Relaxed structures: P-3m1 La2O2Se(0001) on Fm-3m CaO(100)

5 cells of La2O2Se(0001) on 6 of CaO(100), with [1-100] along [011]; the film is strained by −0.2% and −3.9% in the plane and +1.8% along its normal. The learned potential PET-MAD placed the film on the substrate, for up to three pairs of terminations. DFT then relaxed up to 6 Å on each side of the interface, with the rest of the substrate held and the rest of the film rigid, and the same atoms of each slab alone.

The interface (48 Ca, 30 La, 78 O and 15 Se atoms), relaxed in r2SCAN+rVV10:
171
Lattice="-6.7783 0 0 -3.3892 -10.1675 0 0 0 53.76" pbc="T T F"
Ca -8.472 -8.476 7.381
Ca -5.083 -8.476 7.381
O -6.779 -6.781 7.412
O -3.39 -6.781 7.412
Ca -8.472 -5.087 7.381
Ca -5.083 -5.087 7.381
O -6.779 -3.392 7.412
O -3.39 -3.392 7.412
Ca -5.083 -1.698 7.381
Ca -1.694 -1.698 7.381
O -3.39 -0.003 7.412
O -0.001 -0.003 7.412
Ca -6.778 -6.779 9.747
Ca -3.389 -6.779 9.747
Ca -6.778 -3.39 9.747
Ca -3.389 -3.39 9.747
Ca -6.778 -0.001 9.747
Ca -3.389 -0.001 9.747
O -8.474 -8.473 9.757
O -5.085 -8.473 9.757
O -5.085 -5.084 9.757
O -1.695 -5.084 9.757
O -5.085 -1.695 9.757
O -1.695 -1.695 9.757
Ca -8.473 -8.473 12.139
Ca -5.084 -8.473 12.139
O -6.778 -6.778 12.139
O -3.389 -6.778 12.139
Ca -5.084 -5.084 12.139
Ca -1.695 -5.084 12.139
O -6.778 -3.389 12.139
O -3.389 -3.389 12.139
Ca -5.084 -1.695 12.139
Ca -1.695 -1.695 12.139
O -3.389 0 12.139
O 0 0 12.139
O -8.473 -8.473 14.535
O -5.084 -8.473 14.535
Ca -6.778 -6.778 14.535
Ca -3.389 -6.778 14.535
O -5.084 -5.084 14.535
O -1.695 -5.084 14.535
Ca -6.778 -3.389 14.535
Ca -3.389 -3.389 14.535
O -5.084 -1.695 14.535
O -1.695 -1.695 14.535
Ca -3.389 0 14.535
Ca 0 0 14.535
Ca -8.473 -8.473 16.932
Ca -5.084 -8.473 16.932
O -6.778 -6.778 16.932
O -3.389 -6.778 16.932
Ca -5.084 -5.084 16.932
Ca -1.695 -5.084 16.932
O -6.778 -3.389 16.932
O -3.389 -3.389 16.932
Ca -5.084 -1.695 16.932
Ca -1.695 -1.695 16.932
O -3.389 0 16.932
O 0 0 16.932
O -8.473 -8.473 19.328
O -5.084 -8.473 19.328
Ca -6.778 -6.778 19.328
Ca -3.389 -6.778 19.328
O -5.084 -5.084 19.328
O -1.695 -5.084 19.328
Ca -6.778 -3.389 19.328
Ca -3.389 -3.389 19.328
O -5.084 -1.695 19.328
O -1.695 -1.695 19.328
Ca -3.389 0 19.328
Ca 0 0 19.328
O -3.405 -10.152 21.712
Ca -8.473 -8.485 21.735
Ca -5.086 -8.461 21.734
O -6.798 -6.793 21.708
O -3.372 -6.764 21.739
Ca -8.453 -5.094 21.711
Ca -5.106 -5.083 21.698
O -6.812 -3.388 21.684
O -3.355 -3.39 21.73
Ca -5.105 -1.695 21.701
Ca -1.676 -1.683 21.714
O -3.376 -0.015 21.737
O -5.106 -5.03 23.962
Ca -3.404 -3.396 24.014
O -5.1 -1.758 23.972
Ca -3.401 -10.087 24.113
O -8.447 -8.568 24.128
O -5.06 -8.375 24.105
Ca -6.785 -6.85 24.111
Ca -3.418 -6.669 24.092
Ca -6.771 -3.385 24.095
Ca -3.417 -0.113 24.098
O -8.44 -5.109 24.215
O -1.663 -1.661 24.208
O -6.966 -3.357 26.449
O -3.63 -9.571 26.46
O -7.01 -7.305 26.459
O -3.684 -5.493 26.474
O -3.679 -1.194 26.47
La -8.199 -5.347 26.955
La -1.42 -1.361 26.966
La -8.192 -9.373 27.069
La -4.802 -7.489 27.09
La -4.804 -3.345 27.148
Se -5.899 -9.462 29.143
Se -2.507 -7.406 29.142
Se -5.907 -5.383 29.137
Se -2.501 -3.351 29.125
Se -5.906 -1.316 29.137
La -3.626 -9.452 31.227
La -7.014 -7.416 31.227
La -3.628 -5.384 31.227
La -7.014 -3.35 31.228
La -3.628 -1.316 31.227
O -8.116 -9.451 31.877
O -4.726 -7.417 31.877
O -8.116 -5.384 31.877
O -4.726 -3.35 31.877
O -1.337 -1.317 31.877
O -3.643 -9.451 33.67
O -7.032 -7.418 33.67
O -3.643 -5.384 33.67
O -7.033 -3.351 33.67
O -3.643 -1.317 33.67
La -8.136 -9.45 34.32
La -4.747 -7.416 34.32
La -8.136 -5.383 34.32
La -4.747 -3.349 34.32
La -1.357 -1.316 34.32
Se -5.876 -9.451 36.415
Se -2.486 -7.418 36.415
Se -5.876 -5.384 36.415
Se -2.486 -3.351 36.415
Se -5.876 -1.317 36.415
La -3.62 -9.451 38.511
La -7.009 -7.417 38.511
La -3.62 -5.384 38.511
La -7.009 -3.35 38.511
La -3.62 -1.317 38.511
O -8.116 -9.451 39.16
O -4.726 -7.417 39.16
O -8.116 -5.384 39.16
O -4.726 -3.35 39.16
O -1.337 -1.317 39.16
O -3.643 -9.451 40.953
O -7.032 -7.418 40.953
O -3.643 -5.384 40.953
O -7.033 -3.351 40.953
O -3.643 -1.317 40.953
La -8.136 -9.45 41.603
La -4.747 -7.416 41.603
La -8.136 -5.383 41.603
La -4.747 -3.349 41.603
La -1.357 -1.316 41.603
Se -5.863 -9.448 43.706
Se -2.474 -7.414 43.706
Se -5.863 -5.381 43.706
Se -2.474 -3.347 43.706
Se -5.863 -1.314 43.706
La -3.594 -9.445 45.813
La -6.983 -7.412 45.813
La -3.594 -5.378 45.813
La -6.983 -3.345 45.813
La -3.594 -1.311 45.813
O -8.104 -9.449 46.391
O -4.715 -7.416 46.391
O -8.104 -5.382 46.391
O -4.715 -3.349 46.391
O -1.326 -1.315 46.391

The strained slab of P-3m1 La2O2Se(0001) alone (30 La, 30 O and 15 Se atoms), relaxed in r2SCAN+rVV10:
75
Lattice="-6.7783 0 0 -3.3892 -10.1675 0 0 0 33.6" pbc="T T F"
O -3.667 -9.448 6.844
O -7.056 -7.415 6.844
O -3.667 -5.381 6.844
O -7.056 -3.348 6.844
O -3.667 -1.314 6.844
La -8.175 -9.446 7.434
La -4.786 -7.413 7.434
La -8.175 -5.379 7.434
La -4.786 -3.346 7.434
La -1.397 -1.312 7.434
Se -5.903 -9.446 9.519
Se -2.514 -7.413 9.519
Se -5.903 -5.379 9.519
Se -2.514 -3.346 9.519
Se -5.903 -1.312 9.519
La -3.631 -9.446 11.608
La -7.02 -7.412 11.608
La -3.631 -5.379 11.608
La -7.02 -3.345 11.608
La -3.631 -1.312 11.608
O -8.12 -9.445 12.261
O -4.73 -7.412 12.261
O -8.12 -5.378 12.261
O -4.73 -3.345 12.261
O -1.341 -1.311 12.261
O -3.647 -9.446 14.054
O -7.037 -7.412 14.054
O -3.647 -5.379 14.054
O -7.037 -3.345 14.054
O -3.647 -1.312 14.054
La -8.14 -9.444 14.704
La -4.751 -7.411 14.704
La -8.14 -5.377 14.704
La -4.751 -3.344 14.704
La -1.361 -1.31 14.704
Se -5.88 -9.446 16.799
Se -2.49 -7.412 16.799
Se -5.879 -5.379 16.799
Se -2.49 -3.345 16.799
Se -5.879 -1.312 16.799
La -3.624 -9.445 18.895
La -7.013 -7.412 18.895
La -3.624 -5.378 18.895
La -7.013 -3.345 18.895
La -3.624 -1.311 18.895
O -8.12 -9.445 19.544
O -4.73 -7.412 19.544
O -8.12 -5.378 19.544
O -4.73 -3.345 19.544
O -1.341 -1.311 19.544
O -3.647 -9.446 21.337
O -7.037 -7.412 21.337
O -3.647 -5.379 21.337
O -7.037 -3.345 21.337
O -3.647 -1.312 21.337
La -8.14 -9.444 21.987
La -4.751 -7.411 21.987
La -8.14 -5.377 21.987
La -4.751 -3.344 21.987
La -1.361 -1.31 21.987
Se -5.867 -9.443 24.09
Se -2.478 -7.409 24.09
Se -5.867 -5.376 24.09
Se -2.478 -3.342 24.09
Se -5.867 -1.309 24.09
La -3.598 -9.44 26.197
La -6.987 -7.407 26.197
La -3.598 -5.373 26.197
La -6.987 -3.34 26.197
La -3.598 -1.306 26.197
O -8.108 -9.444 26.775
O -4.719 -7.41 26.775
O -8.108 -5.377 26.775
O -4.719 -3.343 26.775
O -1.329 -1.31 26.775
